Relaxed structures from a DFT study of CH3C(O)CHC(O)O adsorbed on Cu(111)

They can include metastable forms and reference structures, such as a clean host or a free molecule. Learned potentials proposed many of the starting structures, and made any amorphous part.

A slab (C4Cu64H4O3), relaxed in rev-vdW-DF2 with the first 32 atoms held:
75
Lattice="10.2041 0 0 -5.102 8.837 0 0 0 25" pbc="T T F"
Cu 1.276 0.736 6
Cu 3.826 0.736 6
Cu 6.378 0.736 6
Cu 8.929 0.736 6
Cu 0 2.946 6
Cu 2.551 2.946 6
Cu 5.102 2.946 6
Cu 7.653 2.946 6
Cu -1.276 5.155 6
Cu 1.275 5.155 6
Cu 3.826 5.155 6
Cu 6.378 5.155 6
Cu -2.551 7.364 6
Cu 0 7.364 6
Cu 2.551 7.364 6
Cu 5.102 7.364 6
Cu 0 0 8.083
Cu 2.551 0 8.083
Cu 5.102 0 8.083
Cu 7.653 0 8.083
Cu -1.276 2.209 8.083
Cu 1.275 2.209 8.083
Cu 3.826 2.209 8.083
Cu 6.378 2.209 8.083
Cu -2.551 4.418 8.083
Cu 0 4.418 8.083
Cu 2.551 4.418 8.083
Cu 5.102 4.418 8.083
Cu -3.827 6.628 8.083
Cu -1.276 6.628 8.083
Cu 1.276 6.628 8.083
Cu 3.826 6.628 8.083
Cu 5.081 1.497 10.129
Cu 3.797 3.697 10.133
Cu -2.577 5.904 10.133
Cu -0.026 5.901 10.137
Cu 2.53 5.908 10.131
Cu 5.075 5.91 10.133
Cu -1.3 8.118 10.137
Cu 1.256 8.114 10.13
Cu -0.035 1.483 10.232
Cu 2.503 1.482 10.163
Cu 7.645 1.502 10.185
Cu -1.306 3.682 10.188
Cu 1.232 3.689 10.154
Cu 6.371 3.688 10.165
Cu -3.854 8.133 10.16
Cu 3.802 8.134 10.158
Cu 6.301 0.724 12.153
Cu 3.825 0.751 12.186
Cu 2.548 2.985 12.187
Cu 5.046 2.971 12.184
Cu 0.004 3.06 12.238
Cu -1.306 5.221 12.185
Cu 1.264 5.21 12.184
Cu 3.799 5.176 12.197
Cu 6.34 5.202 12.181
Cu 2.502 7.349 12.192
Cu 5.074 7.346 12.183
Cu -2.55 7.361 12.184
Cu -0.027 7.381 12.203
Cu 1.333 0.712 12.265
Cu 8.809 0.667 12.28
Cu 7.604 3.014 12.297
O 0.806 0.63 14.172
O 7.175 2.631 14.234
O -0.132 2.694 14.165
C -0.226 1.414 14.261
C 8.668 0.768 14.454
C 7.473 1.514 14.761
H 3.633 8.609 14.898
H 5.502 1.34 15.606
H 1.401 8.685 15.743
C 6.512 0.947 15.77
H 6.844 1.248 16.778

A slab (C4Cu64H4O3), relaxed in rev-vdW-DF2 with the first 32 atoms held:
75
Lattice="10.2041 0 0 -5.102 8.837 0 0 0 25" pbc="T T F"
Cu 1.276 0.736 6
Cu 3.826 0.736 6
Cu 6.378 0.736 6
Cu 8.929 0.736 6
Cu 0 2.946 6
Cu 2.551 2.946 6
Cu 5.102 2.946 6
Cu 7.653 2.946 6
Cu -1.276 5.155 6
Cu 1.275 5.155 6
Cu 3.826 5.155 6
Cu 6.378 5.155 6
Cu -2.551 7.364 6
Cu 0 7.364 6
Cu 2.551 7.364 6
Cu 5.102 7.364 6
Cu 0 0 8.083
Cu 2.551 0 8.083
Cu 5.102 0 8.083
Cu 7.653 0 8.083
Cu -1.276 2.209 8.083
Cu 1.275 2.209 8.083
Cu 3.826 2.209 8.083
Cu 6.378 2.209 8.083
Cu -2.551 4.418 8.083
Cu 0 4.418 8.083
Cu 2.551 4.418 8.083
Cu 5.102 4.418 8.083
Cu -3.827 6.628 8.083
Cu -1.276 6.628 8.083
Cu 1.276 6.628 8.083
Cu 3.826 6.628 8.083
Cu 2.528 1.489 10.137
Cu 5.084 1.483 10.129
Cu -1.304 3.694 10.138
Cu 1.252 3.696 10.137
Cu 3.801 3.694 10.137
Cu -0.025 5.91 10.138
Cu 5.08 5.9 10.141
Cu -3.845 8.115 10.141
Cu -0.042 1.476 10.165
Cu 7.643 1.474 10.168
Cu 6.349 3.71 10.163
Cu -2.588 5.913 10.169
Cu 2.527 5.927 10.165
Cu -1.314 8.111 10.163
Cu 1.27 8.109 10.168
Cu 3.797 8.118 10.187
Cu 5.072 7.381 12.117
Cu 1.276 0.799 12.168
Cu 3.807 0.773 12.201
Cu 6.321 0.769 12.197
Cu 5.061 2.945 12.201
Cu -0.025 2.987 12.19
Cu 2.517 2.965 12.203
Cu 7.624 2.969 12.195
Cu 3.773 5.123 12.166
Cu -1.282 5.159 12.181
Cu 1.228 5.157 12.191
Cu -0.034 7.378 12.195
Cu 8.88 0.798 12.295
Cu 6.345 5.093 12.255
Cu -2.514 7.424 12.255
Cu 2.476 7.376 12.297
O 6.287 6.681 13.618
O 9.364 0.325 14.19
O 3.135 7.2 14.194
C 4.071 7.968 14.601
C 6.158 6.761 14.98
H -2.866 5.048 15.481
H -1.969 6.58 15.462
C 5.091 7.382 15.522
C -2.932 6.119 15.739
H 4.966 7.46 16.601
H -3.075 6.216 16.822

A slab (C4Cu64H4O3), relaxed in rev-vdW-DF2 with the first 32 atoms held:
75
Lattice="10.2041 0 0 -5.102 8.837 0 0 0 25" pbc="T T F"
Cu 1.276 0.736 6
Cu 3.826 0.736 6
Cu 6.378 0.736 6
Cu 8.929 0.736 6
Cu 0 2.946 6
Cu 2.551 2.946 6
Cu 5.102 2.946 6
Cu 7.653 2.946 6
Cu -1.276 5.155 6
Cu 1.275 5.155 6
Cu 3.826 5.155 6
Cu 6.378 5.155 6
Cu -2.551 7.364 6
Cu 0 7.364 6
Cu 2.551 7.364 6
Cu 5.102 7.364 6
Cu 0 0 8.083
Cu 2.551 0 8.083
Cu 5.102 0 8.083
Cu 7.653 0 8.083
Cu -1.276 2.209 8.083
Cu 1.275 2.209 8.083
Cu 3.826 2.209 8.083
Cu 6.378 2.209 8.083
Cu -2.551 4.418 8.083
Cu 0 4.418 8.083
Cu 2.551 4.418 8.083
Cu 5.102 4.418 8.083
Cu -3.827 6.628 8.083
Cu -1.276 6.628 8.083
Cu 1.276 6.628 8.083
Cu 3.826 6.628 8.083
Cu 5.08 1.504 10.126
Cu 3.802 3.708 10.128
Cu -2.569 5.897 10.135
Cu -0.024 5.899 10.138
Cu 2.526 5.902 10.133
Cu -1.295 8.12 10.134
Cu 1.256 8.113 10.128
Cu -0.038 1.474 10.21
Cu 2.511 1.486 10.152
Cu 7.628 1.509 10.158
Cu -1.299 3.673 10.202
Cu 1.227 3.68 10.166
Cu 6.37 3.699 10.164
Cu 5.075 5.934 10.168
Cu -3.854 8.116 10.159
Cu 3.809 8.117 10.159
Cu 1.381 0.738 12.212
Cu 6.281 0.727 12.154
Cu 8.731 0.694 12.195
Cu 3.835 0.756 12.185
Cu 2.563 2.991 12.185
Cu 5.052 2.983 12.181
Cu -1.287 5.195 12.196
Cu 1.256 5.181 12.194
Cu 3.804 5.188 12.204
Cu 6.347 5.217 12.188
Cu 2.489 7.334 12.185
Cu -2.522 7.353 12.171
Cu -0.023 7.37 12.202
Cu 0.015 2.987 12.285
Cu 7.6 3.025 12.299
Cu 5.083 7.388 12.284
O 0.469 0.084 13.904
C -0.411 1.04 14.158
O -0.067 2.274 14.156
O 7.247 2.693 14.266
C 8.421 0.614 14.413
C 7.37 1.534 14.765
H 3.224 8.429 14.788
H 5.391 1.602 15.604
H 6.218 0.012 15.793
C 6.351 1.103 15.786
H 6.71 1.401 16.785

A slab (C4Cu64H4O3), relaxed in rev-vdW-DF2 with the first 32 atoms held:
75
Lattice="10.2041 0 0 -5.102 8.837 0 0 0 25" pbc="T T F"
Cu 1.276 0.736 6
Cu 3.826 0.736 6
Cu 6.378 0.736 6
Cu 8.929 0.736 6
Cu 0 2.946 6
Cu 2.551 2.946 6
Cu 5.102 2.946 6
Cu 7.653 2.946 6
Cu -1.276 5.155 6
Cu 1.275 5.155 6
Cu 3.826 5.155 6
Cu 6.378 5.155 6
Cu -2.551 7.364 6
Cu 0 7.364 6
Cu 2.551 7.364 6
Cu 5.102 7.364 6
Cu 0 0 8.083
Cu 2.551 0 8.083
Cu 5.102 0 8.083
Cu 7.653 0 8.083
Cu -1.276 2.209 8.083
Cu 1.275 2.209 8.083
Cu 3.826 2.209 8.083
Cu 6.378 2.209 8.083
Cu -2.551 4.418 8.083
Cu 0 4.418 8.083
Cu 2.551 4.418 8.083
Cu 5.102 4.418 8.083
Cu -3.827 6.628 8.083
Cu -1.276 6.628 8.083
Cu 1.276 6.628 8.083
Cu 3.826 6.628 8.083
Cu -0.029 1.482 10.135
Cu 2.525 1.481 10.137
Cu 5.082 1.485 10.139
Cu 1.248 3.693 10.134
Cu 3.806 3.694 10.142
Cu -0.028 5.912 10.145
Cu 2.529 5.913 10.127
Cu 3.798 8.12 10.124
Cu 7.629 1.516 10.169
Cu -1.316 3.701 10.184
Cu 6.367 3.696 10.188
Cu -2.586 5.901 10.185
Cu 5.088 5.894 10.153
Cu -3.833 8.101 10.168
Cu -1.3 8.096 10.171
Cu 1.234 8.109 10.161
Cu 8.909 0.736 12.191
Cu 1.242 0.761 12.207
Cu 3.793 0.776 12.181
Cu 6.35 0.755 12.186
Cu 0.008 2.938 12.182
Cu 5.037 2.936 12.193
Cu 2.519 2.953 12.21
Cu -1.256 5.137 12.17
Cu 1.286 5.152 12.162
Cu 3.759 5.166 12.185
Cu 6.261 5.158 12.232
Cu 2.543 7.382 12.192
Cu 5.043 7.404 12.184
Cu 7.617 2.91 12.329
Cu -2.63 7.424 12.264
Cu 0.053 7.427 12.257
O -1.193 6.604 13.641
O 6.516 5.189 14.184
O 7.922 3.418 14.258
C 7.538 4.575 14.639
C -1.067 6.349 14.981
H 0.928 7.089 15.237
C -1.777 5.348 15.546
H -0.349 8.273 15.569
C -0.073 7.212 15.685
H -1.62 5.048 16.58
H -0.018 6.969 16.753

A slab (C4Cu64H4O3), relaxed in rev-vdW-DF2 with the first 32 atoms held:
75
Lattice="10.2041 0 0 -5.102 8.837 0 0 0 25" pbc="T T F"
Cu 1.276 0.736 6
Cu 3.826 0.736 6
Cu 6.378 0.736 6
Cu 8.929 0.736 6
Cu 0 2.946 6
Cu 2.551 2.946 6
Cu 5.102 2.946 6
Cu 7.653 2.946 6
Cu -1.276 5.155 6
Cu 1.275 5.155 6
Cu 3.826 5.155 6
Cu 6.378 5.155 6
Cu -2.551 7.364 6
Cu 0 7.364 6
Cu 2.551 7.364 6
Cu 5.102 7.364 6
Cu 0 0 8.083
Cu 2.551 0 8.083
Cu 5.102 0 8.083
Cu 7.653 0 8.083
Cu -1.276 2.209 8.083
Cu 1.275 2.209 8.083
Cu 3.826 2.209 8.083
Cu 6.378 2.209 8.083
Cu -2.551 4.418 8.083
Cu 0 4.418 8.083
Cu 2.551 4.418 8.083
Cu 5.102 4.418 8.083
Cu -3.827 6.628 8.083
Cu -1.276 6.628 8.083
Cu 1.276 6.628 8.083
Cu 3.826 6.628 8.083
Cu 2.532 1.491 10.137
Cu 7.628 1.482 10.145
Cu 6.35 3.697 10.143
Cu 2.519 5.902 10.13
Cu 5.077 5.907 10.134
Cu -3.851 8.113 10.137
Cu -1.294 8.114 10.139
Cu 3.803 8.112 10.136
Cu -0.024 1.507 10.162
Cu 5.094 1.496 10.172
Cu -1.297 3.702 10.19
Cu 1.232 3.692 10.166
Cu 3.817 3.691 10.163
Cu -2.552 5.894 10.17
Cu -0.038 5.894 10.167
Cu 1.251 8.132 10.165
Cu 7.625 2.972 12.125
Cu 1.27 0.736 12.188
Cu 3.78 0.74 12.181
Cu 8.925 0.706 12.168
Cu 2.529 2.963 12.196
Cu 1.277 5.189 12.195
Cu 3.79 5.193 12.205
Cu 6.326 5.216 12.163
Cu -2.581 7.405 12.193
Cu -0.025 7.389 12.191
Cu 2.535 7.366 12.203
Cu 5.077 7.382 12.205
Cu 6.349 0.677 12.267
Cu 0.027 2.957 12.284
Cu 5.008 3.003 12.258
Cu -1.273 5.219 12.308
O 6.423 2.269 13.629
O -0.682 2.723 14.146
O -1.669 4.758 14.232
C -1.553 3.543 14.601
C 6.543 2.383 14.989
H 5.289 0.733 15.519
H 4.457 2.299 15.46
C 7.617 2.997 15.527
C 5.398 1.805 15.754
H 7.711 3.138 16.602
H 5.54 1.921 16.835
